Relaxed surfaces of YSbSe3 (Pnma)

Miller indices refer to the conventional cell with roughly a = 11.9 Å, b = 4.0 Å, c = 11.4 Å. A slab's termination, or an adsorbate's site, needn't be the most stable one. Unless it was free, the lattice is the bulk crystal's, which may come from another functional.

A (101) slab (8 Sb, 24 Se and 8 Y atoms), relaxed in r2SCAN:
40
Lattice="4.1092 0 0 0 16.098 0 0 0 33.2031" pbc="T T F"
Sb 1.027 1.569 7.871
Se 3.082 3.253 8.216
Se 3.082 9.782 9.406
Se 1.027 0.616 10.208
Sb 3.082 7.362 10.282
Se 1.027 4.431 10.969
Y 3.082 2.51 11.192
Y 1.027 10.65 11.352
Se 1.027 13.314 11.934
Se 1.027 7.761 12.003
Se 3.082 10.385 13.207
Se 3.082 16.028 13.17
Y 1.027 5.147 13.741
Y 3.082 13.126 13.84
Se 3.082 3.291 13.885
Sb 1.027 0.553 14.863
Se 3.082 6.973 14.998
Sb 1.027 9.475 15.849
Se 1.027 14.196 15.778
Se 1.027 4.201 16.612
Se 3.082 11.101 16.591
Se 3.082 1.105 17.425
Sb 3.082 5.827 17.355
Se 1.027 8.328 18.205
Sb 3.082 14.749 18.34
Se 1.027 12.011 19.318
Y 1.027 2.176 19.363
Y 3.082 10.155 19.462
Se 1.027 4.917 19.996
Se 1.027 15.371 20.033
Se 3.082 7.54 21.2
Se 3.082 1.987 21.269
Y 3.082 4.651 21.851
Y 1.027 12.791 22.011
Se 3.082 10.871 22.234
Sb 1.027 7.939 22.921
Se 3.082 14.686 22.995
Se 1.027 5.52 23.797
Se 1.027 12.049 24.987
Sb 3.082 13.732 25.332
